Relaxed surfaces of Th13Te12O14 (I4/mmm)

Miller indices refer to the conventional cell with roughly a = 4.1 Å, c = 98.3 Å. A slab's termination, or an adsorbate's site, needn't be the most stable one. Unless it was free, the lattice is the bulk crystal's, which may come from another functional.

A (001) slab (14 O, 12 Te and 13 Th atoms), relaxed in r2SCAN+rVV10 with the first 29 atoms held:
39
Lattice="4.1021 0 0 0 4.1021 0 0 0 62.6331" pbc="T T F"
Te 2.051 2.051 13.393
Te 0 0 15.553
Th 2.051 2.051 17.054
O 2.051 0 18.344
O 0 2.051 18.344
Th 0 0 19.635
Te 2.051 2.051 21.134
Te 0 0 23.281
Th 2.051 2.051 24.777
O 2.051 0 26.094
O 0 2.051 26.094
Th 0 0 27.445
O 2.051 0 28.796
O 0 2.051 28.796
Th 2.051 2.051 30.113
Te 0 0 31.609
Te 2.051 2.051 33.756
Th 0 0 35.256
O 2.051 0 36.546
O 0 2.051 36.546
Th 2.051 2.051 37.836
Te 0 0 39.337
Te 2.051 2.051 41.497
Th 0 0 42.999
O 2.051 0 44.289
O 0 2.051 44.289
Th 2.051 2.051 45.579
Te 0 0 47.08
Te 2.051 2.051 49.24
Te 0 0 7.728
Th 2.051 2.051 9.323
O 2.051 0 10.603
O 0 2.051 10.603
Th 0 0 11.889
Th 0 0 50.744
O 2.051 0 52.03
O 0 2.051 52.03
Th 2.051 2.051 53.31
Te 0 0 54.906

A (118) slab (56 O, 48 Te and 52 Th atoms), relaxed in r2SCAN+rVV10 with the first 67 atoms held:
156
Lattice="5.8012 0 0 2.9006 50.5232 0 0 0 28.8265" pbc="T T F"
Th 5.801 30.722 12.095
Te 2.901 18.548 12.202
O 4.351 37.336 12.165
O 7.252 37.336 12.165
Th 5.801 43.93 12.231
Th 5.801 6.782 12.407
Te 2.901 32.184 12.44
O 1.45 13.396 12.477
O 4.351 13.396 12.477
Th 5.801 20.01 12.547
Te 2.901 8.244 12.751
Th 2.901 46.527 12.843
Te 5.801 34.286 12.935
Th 2.901 22.52 13.14
Te 5.801 10.346 13.247
O 4.351 29.134 13.21
O 7.252 29.134 13.21
Th 2.901 35.747 13.28
O 1.45 5.194 13.522
O 4.351 5.194 13.522
Te 5.801 23.982 13.484
Th 5.801 49.124 13.456
Th 2.901 11.808 13.592
Te 5.801 0.056 13.8
Th 5.801 38.259 13.873
O 4.351 44.879 13.945
O 7.252 44.879 13.945
Te 2.901 26.084 13.98
Th 5.801 14.318 14.185
Te 2.901 39.718 14.217
Te 2.901 2.146 14.293
O 1.45 20.932 14.255
O 4.351 20.932 14.255
Th 5.801 27.546 14.325
Te 2.901 15.78 14.529
Th 5.801 3.605 14.637
O 4.351 47.508 14.565
O 7.252 47.508 14.565
Te 5.801 41.808 14.71
Th 2.901 30.056 14.918
Te 5.801 17.882 15.025
O 4.351 36.67 14.988
O 7.252 36.67 14.988
Th 2.901 43.264 15.054
Th 2.901 6.116 15.23
O 1.45 12.73 15.3
O 4.351 12.73 15.3
Te 5.801 31.518 15.263
Th 2.901 19.343 15.37
Te 5.801 7.578 15.574
Th 5.801 45.86 15.667
Te 2.901 33.62 15.759
Th 5.801 21.854 15.963
O 4.351 28.468 16.033
O 7.252 28.468 16.033
Te 2.901 9.68 16.07
Th 5.801 35.081 16.103
O 1.45 4.528 16.345
O 4.351 4.528 16.345
Te 2.901 23.316 16.308
Th 2.901 48.457 16.279
Th 5.801 11.141 16.415
Te 5.801 49.913 16.623
Th 2.901 37.592 16.696
Te 5.801 25.418 16.804
O 4.351 44.213 16.768
O 7.252 44.213 16.768
Te 5.801 0.892 7.603
O 1.432 6.534 8.146
O 4.369 6.534 8.146
Th 5.801 50.386 8.222
Te 2.901 3.356 8.507
Th 5.801 5.127 8.858
O 4.473 48.784 9.178
O 7.129 48.784 9.178
Th 2.901 7.386 9.388
Te 5.801 32.921 9.365
Te 2.901 36.119 9.378
Te 2.901 12.523 9.537
Th 2.901 31.303 9.586
Te 5.801 9.349 9.773
Te 5.801 39.522 10.021
Te 2.901 24.498 10.269
Th 5.801 47.192 10.315
O 4.222 29.894 10.487
O 7.38 29.894 10.487
Te 5.801 15.827 10.628
Th 5.801 23.191 10.638
Th 5.801 36.297 10.579
Th 2.901 49.76 10.562
O 1.441 5.889 10.771
O 4.36 5.889 10.771
Th 5.801 12.356 10.843
Te 5.801 26.791 11.003
Te 2.901 0.8 11.086
Th 2.901 38.993 11.204
O 4.488 45.554 11.299
O 7.114 45.554 11.299
Te 5.801 2.804 11.438
Th 2.901 15.063 11.538
Te 2.901 42.292 11.549
O 1.306 21.658 11.57
O 4.495 21.658 11.57
Th 2.901 28.156 11.554
Th 2.901 4.301 11.684
O 4.364 48.194 11.819
O 7.239 48.194 11.819
O 1.462 20.255 17.04
O 4.339 20.255 17.04
Te 5.801 39.113 16.996
Th 2.901 13.622 17.133
O 4.212 46.822 17.218
O 7.39 46.822 17.218
Th 2.901 2.851 17.288
Th 2.901 27.07 17.342
Te 5.801 15.095 17.353
Te 2.901 41.104 17.393
Te 2.901 17.086 17.692
O 4.352 36.053 17.676
O 7.25 36.053 17.676
Th 5.801 29.438 17.767
Th 5.801 5.563 17.986
O 1.439 12.012 18.044
O 4.362 12.012 18.044
Th 5.801 42.664 18.009
Te 2.901 30.69 18.125
Te 5.801 2.078 18.169
Th 2.901 45.213 18.238
Th 5.801 18.721 18.295
Te 5.801 32.847 18.618
Th 2.901 21.13 18.768
O 4.517 27.73 18.808
O 7.085 27.73 18.808
Te 5.801 8.544 19.049
Th 2.901 34.539 19.094
Te 5.801 22.566 19.235
Te 2.901 5.364 19.3
Th 2.901 10.533 19.434
O 4.227 43.6 19.375
O 7.376 43.6 19.375
Th 5.801 36.8 19.6
O 1.615 19.451 19.709
O 4.186 19.451 19.709
Th 5.801 26.153 19.691
Te 2.901 38.61 19.924
Th 5.801 12.79 19.96
Te 2.901 24.899 20.074
Te 2.901 14.476 20.279
O 4.341 35.468 20.346
O 7.262 35.468 20.346
Th 2.901 41.967 20.311
Th 2.901 17.814 20.626
O 1.423 11.367 20.672
O 4.378 11.367 20.672
Te 5.801 40.977 20.953
Te 5.801 16.787 21.189

A (118) slab (56 O, 48 Te and 52 Th atoms), relaxed in r2SCAN+rVV10 with the first 67 atoms held:
156
Lattice="5.8012 0 0 2.9006 50.5232 0 0 0 28.8265" pbc="T T F"
Th 5.801 30.722 12.095
Te 2.901 18.548 12.202
O 4.351 37.336 12.165
O 7.252 37.336 12.165
Th 5.801 43.93 12.231
Th 5.801 6.782 12.407
Te 2.901 32.184 12.44
O 1.45 13.396 12.477
O 4.351 13.396 12.477
Th 5.801 20.01 12.547
Te 2.901 8.244 12.751
Th 2.901 46.527 12.843
Te 5.801 34.286 12.935
Th 2.901 22.52 13.14
Te 5.801 10.346 13.247
O 4.351 29.134 13.21
O 7.252 29.134 13.21
Th 2.901 35.747 13.28
O 1.45 5.194 13.522
O 4.351 5.194 13.522
Te 5.801 23.982 13.484
Th 5.801 49.124 13.456
Th 2.901 11.808 13.592
Te 5.801 0.056 13.8
Th 5.801 38.259 13.873
O 4.351 44.879 13.945
O 7.252 44.879 13.945
Te 2.901 26.084 13.98
Th 5.801 14.318 14.185
Te 2.901 39.718 14.217
Te 2.901 2.146 14.293
O 1.45 20.932 14.255
O 4.351 20.932 14.255
Th 5.801 27.546 14.325
Te 2.901 15.78 14.529
Th 5.801 3.605 14.637
O 4.351 47.508 14.565
O 7.252 47.508 14.565
Te 5.801 41.808 14.71
Th 2.901 30.056 14.918
Te 5.801 17.882 15.025
O 4.351 36.67 14.988
O 7.252 36.67 14.988
Th 2.901 43.264 15.054
Th 2.901 6.116 15.23
O 1.45 12.73 15.3
O 4.351 12.73 15.3
Te 5.801 31.518 15.263
Th 2.901 19.343 15.37
Te 5.801 7.578 15.574
Th 5.801 45.86 15.667
Te 2.901 33.62 15.759
Th 5.801 21.854 15.963
O 4.351 28.468 16.033
O 7.252 28.468 16.033
Te 2.901 9.68 16.07
Th 5.801 35.081 16.103
O 1.45 4.528 16.345
O 4.351 4.528 16.345
Te 2.901 23.316 16.308
Th 2.901 48.457 16.279
Th 5.801 11.141 16.415
Te 5.801 49.913 16.623
Th 2.901 37.592 16.696
Te 5.801 25.418 16.804
O 4.351 44.213 16.768
O 7.252 44.213 16.768
Te 0.067 1.051 7.739
Th 5.847 50.243 8.184
O 1.307 6.511 8.277
Te 3.076 3.682 8.414
Th 5.985 4.859 9.028
O 4.503 48.757 9.108
O 7.175 48.75 9.107
Te 5.801 32.923 9.361
Te 2.901 36.122 9.376
Th 2.74 7.358 9.637
Te 2.886 12.345 9.624
Th 2.901 31.304 9.587
Te 5.675 9.132 9.74
Te 5.801 39.535 10.034
Te 2.901 24.487 10.254
Th 5.819 47.143 10.308
Te 5.795 15.726 10.496
O 4.222 29.894 10.487
O 7.38 29.894 10.487
O 4.405 5.916 10.612
Th 5.801 23.191 10.641
Th 5.801 36.298 10.58
Th 2.929 49.742 10.601
O 1.479 5.827 10.794
Th 5.79 12.378 10.89
Te 2.935 0.818 10.981
Te 5.801 26.79 10.999
Th 2.901 38.988 11.206
O 4.497 45.562 11.284
O 7.124 45.558 11.284
Te 5.848 2.784 11.39
Te 2.902 42.312 11.542
Th 2.894 15.078 11.561
O 1.307 21.651 11.569
O 4.495 21.651 11.569
Th 2.901 28.157 11.555
O 4.374 48.197 11.764
O 7.25 48.196 11.767
Th 2.945 4.23 11.854
O 1.459 20.26 17.029
O 4.339 20.259 17.029
Te 5.801 39.113 16.99
Th 2.895 13.615 17.158
O 4.217 46.797 17.22
O 7.387 46.796 17.219
Te 0.115 1.486 17.254
Te 5.794 15.127 17.328
Th 2.9 27.069 17.344
Te 2.901 41.103 17.388
Th 3.089 3.001 17.503
Te 2.896 17.101 17.683
O 4.353 36.053 17.675
O 7.25 36.053 17.674
Th 5.801 29.435 17.767
O 1.43 12.054 18.038
O 4.338 12.061 18.035
Th 5.801 42.669 18.011
Th 5.624 5.539 18.076
Te 2.9 30.692 18.123
Th 2.901 45.223 18.238
Th 5.797 18.72 18.3
Te 2.73 6.662 18.537
Te 5.801 32.848 18.616
Th 2.898 21.128 18.766
O 4.517 27.73 18.806
O 7.085 27.73 18.806
O 4.444 3.916 18.889
Te 5.72 8.861 18.925
Th 2.9 34.541 19.096
Te 5.799 22.576 19.231
Th 2.863 10.512 19.438
O 4.228 43.59 19.379
O 7.375 43.59 19.379
Th 5.801 36.804 19.6
O 1.61 19.462 19.698
O 4.181 19.462 19.697
Th 5.801 26.149 19.692
Te 2.901 38.605 19.915
Th 5.769 12.776 19.97
Te 2.9 24.907 20.079
Te 2.878 14.533 20.284
O 4.342 35.469 20.345
O 7.26 35.469 20.345
Th 2.901 41.965 20.309
Th 2.893 17.811 20.631
O 1.416 11.418 20.698
O 4.304 11.432 20.693
Te 5.801 40.957 20.942
Te 5.792 16.852 21.242

A (1 0 11) slab (42 O, 36 Te and 39 Th atoms), relaxed in r2SCAN+rVV10 with the first 50 atoms held:
117
Lattice="4.1021 0 0 -2.051 54.1018 0 0 0 28.3405" pbc="T T F"
Th 2.051 52.648 11.835
O 2.051 8.467 11.873
Te 0 28.5 12.039
Te 2.051 13.822 12.074
O 0 33.856 12.239
Th 2.051 43.838 12.306
O 0 53.82 12.373
Te 0 19.752 12.538
Te 2.051 5.074 12.573
O 0 25.107 12.739
Th 2.051 35.028 12.777
O 0 45.066 12.869
Te 0 11.004 13.038
Th 0 40.557 13.058
Te 0 50.429 13.074
O 0 16.359 13.238
Th 2.051 26.28 13.277
Te 0 2.256 13.537
Th 0 31.828 13.565
O 2.051 41.755 13.607
O 0 7.611 13.738
Th 2.051 17.532 13.776
Te 2.051 47.623 14.043
Th 0 23.08 14.065
O 2.051 33 14.103
O 2.051 52.965 14.237
Th 2.051 8.784 14.275
Te 2.051 38.342 14.298
Th 0 14.332 14.564
O 2.051 24.252 14.603
O 2.051 44.21 14.733
Th 2.051 0.036 14.775
Te 2.051 29.608 14.803
Th 0 5.584 15.064
O 2.051 15.504 15.102
Te 2.051 20.86 15.303
Te 0 35.536 15.267
Th 0 45.408 15.283
O 0 40.9 15.471
O 2.051 6.756 15.602
Th 2.051 50.937 15.563
Te 2.051 12.112 15.802
Te 0 26.789 15.767
O 0 32.145 15.968
Th 2.051 42.127 16.034
O 0 52.11 16.101
Te 2.051 3.363 16.302
Te 0 18.041 16.266
O 0 23.397 16.467
Th 2.051 33.318 16.506
Te 0 38.917 7.671
Te 0 30.088 8.141
O 0 43.942 8.209
Te 0 21.317 8.644
O 0 35.502 8.656
Th 2.051 45.335 8.853
Th 2.051 36.834 9.028
Te 0 12.638 9.167
O 0 26.728 9.171
Th 0 42.103 9.389
O 0 46.312 9.355
Th 2.051 28.104 9.522
Te 0 3.774 9.664
O 0 17.962 9.675
Th 0 33.616 9.89
O 2.051 43.305 9.906
Th 2.051 19.343 10.022
Te 2.051 49.305 10.068
O 0 9.246 10.173
O 2.051 34.639 10.326
Th 0 24.876 10.39
Th 2.051 10.643 10.533
O 0 0.374 10.649
Te 2.051 39.949 10.561
Th 0 16.113 10.889
O 2.051 25.882 10.854
Th 2.051 1.799 11.036
Te 2.051 31.329 11.013
O 2.051 45.832 11.032
Th 0 7.415 11.405
O 2.051 17.121 11.356
Te 2.051 22.571 11.526
Te 0 37.221 11.525
Th 0 47.252 11.455
O 0 42.561 11.704
O 0 43.431 16.672
Te 0 9.287 16.813
Th 0 38.838 16.785
Te 0 48.791 16.812
Th 2.051 24.462 16.936
O 0 14.742 16.986
O 2.051 40.146 17.152
Te 0 0.546 17.313
Th 0 30.066 17.305
O 0 5.976 17.491
Th 2.051 15.762 17.452
O 2.051 31.475 17.689
Te 2.051 46.141 17.705
Th 0 21.232 17.805
Th 2.051 6.993 17.951
O 2.051 51.351 18.027
Te 2.051 36.743 18.131
O 2.051 22.619 18.165
Th 0 12.532 18.318
Th 0 52.385 18.451
O 2.051 13.902 18.665
Te 2.051 28.066 18.664
O 2.051 43.078 18.738
Th 0 3.764 18.814
Th 0 44.038 18.884
O 2.051 5.126 19.169
Te 2.051 19.218 19.163
Th 2.051 49.182 19.307
Te 2.051 10.538 19.684
O 0 50.488 19.691
Te 2.051 1.746 20.179
Te 0 47.061 20.645

A (116) slab (56 O, 48 Te and 52 Th atoms), relaxed in r2SCAN+rVV10 with the first 56 atoms held:
156
Lattice="5.8012 0 0 0 49.937 0 0 0 26.9108" pbc="T T F"
Te 0 26.559 11.462
Te 2.901 10.804 11.62
Th 0 43.771 11.562
Th 2.901 28.037 11.724
Th 0 12.283 11.881
O 1.45 37.185 11.87
O 4.351 37.185 11.87
O 1.45 21.43 12.027
O 4.351 21.43 12.027
Th 2.901 46.399 12.027
O 1.45 5.676 12.185
O 4.351 5.676 12.185
Th 0 30.578 12.173
Th 2.901 14.823 12.331
Te 2.901 32.056 12.435
Th 0 49.026 12.492
Te 0 16.302 12.593
Te 2.901 0.562 12.753
Te 0 34.183 12.811
Te 2.901 18.429 12.969
Te 0 2.676 13.127
Th 2.901 35.662 13.073
Th 0 19.908 13.231
O 1.45 44.816 13.22
O 4.351 44.816 13.22
Th 2.901 4.153 13.388
O 1.45 29.055 13.377
O 4.351 29.055 13.377
O 1.45 13.3 13.534
O 4.351 13.3 13.534
Th 0 38.202 13.522
Th 2.901 22.448 13.68
O 1.45 47.476 13.691
O 4.351 47.476 13.691
Th 0 6.694 13.838
Te 2.901 39.679 13.784
Te 0 23.926 13.942
Te 2.901 8.172 14.1
Te 0 41.793 14.158
Te 2.901 26.053 14.318
Th 2.901 43.266 14.419
Te 0 10.299 14.476
Th 0 27.532 14.58
Th 2.901 11.778 14.738
O 1.45 36.679 14.726
O 4.351 36.679 14.726
O 1.45 20.925 14.884
O 4.351 20.925 14.884
Th 0 45.893 14.884
O 1.45 5.171 15.041
O 4.351 5.171 15.041
Th 2.901 30.072 15.029
Th 0 14.318 15.187
Te 0 31.551 15.291
Th 2.901 48.521 15.348
Te 2.901 15.797 15.449
Te 2.901 8.83 7.745
Te 0 43.723 7.695
Te 2.901 28.274 7.766
Te 2.901 40.656 7.795
Te 0 25.071 7.941
O 1.449 14.252 8.113
O 4.352 14.252 8.113
Th 0 39.221 8.151
Th 2.901 23.489 8.281
Te 0 31.696 8.331
O 1.601 47.981 8.267
O 4.2 47.981 8.267
Th 0 7.965 8.474
Te 0 11.199 8.738
Th 2.901 12.946 8.927
Th 2.901 44.095 8.93
Th 0 28.423 9
O 1.604 22.076 9.219
O 4.197 22.076 9.219
O 1.305 37.795 9.152
O 4.496 37.795 9.152
Th 0 47.016 9.224
Th 0 15.22 9.321
Th 2.901 49.247 9.445
O 1.274 6.344 9.474
O 4.527 6.344 9.474
Th 2.901 31.149 9.472
Te 2.901 16.977 9.649
Te 0 0.887 9.72
Te 2.901 34.604 9.67
Te 0 19.157 10.015
Te 2.901 3.328 10.199
Th 0 36.195 10.281
Th 2.901 20.298 10.376
O 1.526 45.15 10.367
O 4.276 45.15 10.367
Th 0 4.719 10.501
O 1.449 29.574 10.515
O 4.353 29.574 10.515
Th 0 22.759 10.737
Th 2.901 38.704 10.653
Th 2.901 7.095 10.821
O 1.453 13.798 10.81
O 4.348 13.798 10.81
Te 0 40.364 10.912
O 1.434 47.882 10.98
O 4.367 47.882 10.98
Te 2.901 24.623 11.053
Te 2.901 42.173 11.261
Te 0 8.773 11.42
Te 2.901 33.582 15.491
Te 0 0.182 15.65
Te 0 17.733 15.858
O 1.467 44.411 15.93
O 4.334 44.411 15.93
Te 2.901 1.992 15.999
O 1.448 28.557 16.101
O 4.353 28.557 16.101
Th 0 35.26 16.09
Th 2.901 19.596 16.174
Th 0 3.651 16.258
O 1.452 12.781 16.396
O 4.349 12.781 16.396
Th 2.901 37.636 16.41
Th 0 22.058 16.535
O 1.375 47.142 16.544
O 4.426 47.142 16.544
Th 2.901 6.16 16.63
Te 0 39.027 16.711
Te 2.901 23.199 16.896
Te 0 7.751 17.241
Te 2.901 41.469 17.191
Te 0 25.378 17.262
Th 0 11.206 17.439
O 1.627 36.011 17.437
O 4.174 36.011 17.437
Th 0 43.046 17.465
Th 2.901 27.135 17.589
O 1.296 20.279 17.691
O 4.505 20.279 17.691
Th 2.901 45.277 17.687
O 1.595 4.56 17.759
O 4.206 4.56 17.759
Th 2.901 13.932 17.911
Th 0 29.409 17.983
Th 0 48.197 17.981
Te 2.901 31.156 18.173
Th 2.901 34.39 18.437
Te 2.901 10.66 18.58
Th 0 18.866 18.629
O 1.3 44.311 18.644
O 4.501 44.311 18.644
Th 2.901 3.134 18.759
O 1.452 28.103 18.798
O 4.349 28.103 18.798
Te 2.901 17.285 18.969
Te 0 1.699 19.116
Te 0 14.081 19.145
Te 0 33.526 19.166
Te 2.901 48.57 19.216

A (1 0 11) slab (42 O, 36 Te and 39 Th atoms), relaxed in r2SCAN+rVV10 with the first 55 atoms held:
117
Lattice="4.1021 0 0 -2.051 54.1018 0 0 0 29.0705" pbc="T T F"
Te 0 0.364 12.044
Th 0 29.922 12.066
O 2.051 39.843 12.105
O 0 5.706 12.238
Th 2.051 15.626 12.277
Te 2.051 45.185 12.299
Th 0 21.174 12.566
O 2.051 31.095 12.604
O 2.051 51.053 12.735
Th 2.051 6.878 12.776
Te 2.051 36.45 12.805
Th 0 12.426 13.065
O 2.051 22.347 13.104
Te 2.051 27.702 13.304
Te 0 42.378 13.268
Th 0 52.25 13.284
O 0 47.742 13.473
Th 0 3.678 13.565
O 2.051 13.598 13.603
Te 2.051 18.954 13.804
Te 0 33.632 13.768
O 0 38.988 13.969
Th 2.051 48.97 14.036
O 2.051 4.85 14.103
Te 2.051 10.206 14.303
Te 0 24.884 14.268
O 0 30.239 14.468
Th 2.051 40.16 14.507
O 0 50.197 14.599
Te 2.051 1.46 14.803
Te 0 16.136 14.767
Th 0 45.689 14.787
O 0 21.491 14.968
Th 2.051 31.412 15.006
Te 0 7.388 15.267
Th 0 36.96 15.295
O 2.051 46.887 15.337
O 0 12.743 15.467
Th 2.051 22.664 15.506
Th 0 28.212 15.795
O 2.051 38.132 15.833
Te 2.051 52.755 15.772
O 0 3.995 15.967
Th 2.051 13.915 16.005
Te 2.051 43.474 16.028
Th 0 19.464 16.294
O 2.051 29.384 16.333
Th 2.051 5.168 16.505
Te 2.051 34.74 16.533
O 2.051 49.342 16.463
Th 0 10.716 16.794
O 2.051 20.636 16.832
Te 2.051 25.992 17.033
Te 0 40.668 16.997
Th 0 50.54 17.013
Te 0 10.756 7.696
Te 0 1.79 8.163
O 0 7.346 8.666
Th 2.051 8.68 9.037
O 2.051 52.56 9.219
Te 0 44.057 9.407
Th 0 13.943 9.514
Th 0 53.914 9.553
O 2.051 14.793 9.807
Th 0 5.466 9.901
Te 0 35.15 9.895
O 0 49.284 9.992
O 2.051 6.495 10.342
Te 0 26.45 10.411
O 0 40.642 10.409
Th 2.051 50.67 10.419
Te 2.051 11.725 10.607
Te 0 17.652 10.839
Th 2.051 42.021 10.775
O 0 31.745 10.88
Te 2.051 3.187 11.007
O 0 51.818 11.002
Th 0 47.384 11.142
Th 2.051 33.177 11.268
O 0 23.016 11.386
Te 0 9.05 11.551
Th 0 38.791 11.643
O 0 14.349 11.735
O 2.051 48.474 11.655
Th 2.051 24.439 11.783
O 0 46.132 17.081
Th 0 1.897 17.283
O 2.051 11.994 17.337
Te 2.051 17.298 17.525
Te 0 31.917 17.555
O 2.051 3.32 17.684
O 0 37.365 17.715
Th 2.051 47.238 17.667
Te 0 23.174 18.042
Te 2.051 8.696 18.237
O 0 28.603 18.214
Th 2.051 38.385 18.174
O 0 48.679 18.156
Te 0 14.619 18.468
Th 0 43.976 18.515
O 0 19.871 18.732
Th 2.051 29.629 18.679
Te 0 53.975 18.667
O 2.051 45.322 18.857
Th 0 35.159 19.05
Th 2.051 20.893 19.181
O 0 11.55 19.264
O 2.051 36.532 19.395
Th 0 26.399 19.547
Th 2.051 12.397 19.556
O 2.051 27.761 19.897
Te 2.051 41.968 19.876
Th 0 17.675 20.037
O 2.051 19.013 20.407
Te 2.051 33.172 20.425
Te 2.051 24.39 20.911
Te 2.051 15.608 21.379

A (112) slab (56 O, 48 Te and 52 Th atoms), relaxed in r2SCAN+rVV10 with the first 75 atoms held:
156
Lattice="5.8012 0 0 0 49.2585 0 0 0 29.4824" pbc="T T F"
O 1.45 24.458 12.074
O 4.351 24.458 12.074
Th 2.901 49.088 12.074
Th 0 2.493 12.231
Te 2.901 3.986 12.319
Te 0 6.129 12.445
Th 2.901 7.626 12.534
O 1.45 32.188 12.53
O 4.351 32.188 12.53
Th 0 10.202 12.686
Te 2.901 11.701 12.774
Te 0 13.857 12.901
Th 2.901 15.356 12.99
O 1.45 39.917 12.986
O 4.351 39.917 12.986
Th 0 17.931 13.142
Te 2.901 19.43 13.23
Te 0 21.586 13.357
Th 2.901 23.085 13.446
O 1.45 47.654 13.442
O 4.351 47.654 13.442
O 1.45 1.092 13.601
O 4.351 1.092 13.601
Th 0 25.661 13.598
Te 2.901 27.16 13.686
Te 0 29.316 13.813
Th 2.901 30.815 13.902
O 1.45 8.829 14.058
O 4.351 8.829 14.058
Th 0 33.39 14.054
Te 2.901 34.889 14.142
Te 0 37.045 14.269
Th 2.901 38.544 14.358
O 1.45 16.558 14.513
O 4.351 16.558 14.513
Th 0 41.12 14.509
Te 2.901 42.617 14.598
Te 0 44.76 14.724
Th 2.901 46.253 14.812
O 1.45 24.288 14.969
O 4.351 24.288 14.969
Th 0 48.917 14.969
Th 2.901 2.322 15.127
Te 0 3.815 15.215
Te 2.901 5.959 15.341
Th 0 7.455 15.429
O 1.45 32.017 15.425
O 4.351 32.017 15.425
Th 2.901 10.031 15.581
Te 0 11.53 15.67
Te 2.901 13.686 15.797
Th 0 15.185 15.885
O 1.45 39.747 15.881
O 4.351 39.747 15.881
Th 2.901 17.76 16.037
Te 0 19.259 16.126
Te 2.901 21.416 16.253
Th 0 22.915 16.341
O 1.45 47.483 16.338
O 4.351 47.483 16.338
O 1.45 0.921 16.497
O 4.351 0.921 16.497
Th 2.901 25.49 16.493
Te 0 26.989 16.582
Te 2.901 29.145 16.709
Th 0 30.644 16.797
Th 2.901 33.219 16.949
O 1.45 8.658 16.953
O 4.351 8.658 16.953
Te 0 34.718 17.038
Te 2.901 36.874 17.165
Th 0 38.373 17.253
O 1.45 16.387 17.409
O 4.351 16.387 17.409
Th 2.901 40.949 17.405
O 3.692 0.846 8.491
O 1.458 9.194 8.644
Te 0.099 3.59 8.652
O 4.24 16.846 9.103
Th 2.986 2.626 9.395
Te 3.06 6.355 9.371
Th 5.612 0.051 9.464
O 4.379 24.636 9.496
Th 0.171 7.851 9.696
Te 5.598 11.825 9.659
Th 2.696 10.482 9.843
Te 2.687 14.06 9.818
O 1.486 32.337 9.948
Th 5.559 15.503 10.134
Te 0.086 19.511 10.134
Th 3.024 18.149 10.308
Te 2.822 21.817 10.281
O 4.257 40.048 10.399
Th 5.652 23.27 10.569
Te 0.215 27.276 10.582
O 1.454 1.352 10.728
Th 3.139 25.905 10.714
Te 3.095 29.542 10.717
O 1.209 47.989 10.705
O 4.418 47.965 10.683
O 4.416 1.347 10.91
Th 0.21 30.974 11.014
Te 5.608 34.985 11.025
O 4.373 9.008 11.13
Th 2.7 33.626 11.177
Te 2.7 37.254 11.189
O 1.455 9.016 11.265
Th 5.568 38.717 11.459
Te 0.136 42.679 11.471
O 1.439 16.731 11.592
Th 3.058 41.348 11.639
O 4.332 16.712 11.728
Te 2.943 44.962 11.67
Th 0.015 46.478 11.933
Te 0.007 42.443 17.535
Te 2.884 44.423 17.52
Th 5.725 46.124 17.745
O 1.468 24.13 17.756
O 4.36 24.102 17.887
Th 2.703 48.713 17.893
Th 0.121 2.124 17.97
O 4.352 31.849 18.211
Th 3.076 7.273 18.31
O 1.451 31.839 18.34
Te 0.161 5.883 18.439
Te 3.017 3.371 18.459
Th 5.579 9.901 18.473
O 1.437 39.562 18.674
Te 2.693 11.299 18.754
Th 2.652 14.973 18.778
O 4.345 39.559 18.826
Te 5.584 13.542 18.889
Th 0.141 17.613 18.91
O 0.969 0.505 18.968
O 1.531 47.036 19.067
O 4.152 47.195 19.107
Te 2.988 18.999 19.207
Th 2.768 22.731 19.181
Te 5.724 21.293 19.33
Th 0.237 25.383 19.348
O 4.292 8.538 19.54
Th 3.102 30.435 19.639
Te 3.115 26.755 19.664
Te 0.195 29.005 19.809
Th 5.609 33.105 19.794
O 1.374 16.208 19.987
Te 2.714 34.462 20.131
Th 2.693 38.142 20.093
Th 2.886 45.737 20.227
Te 5.609 36.728 20.272
Th 0.165 40.795 20.255
O 1.503 23.991 20.38
Te 3.016 42.219 20.545
O 4.371 31.69 20.833
Te 0.007 44.562 20.878
O 1.446 39.413 21.293
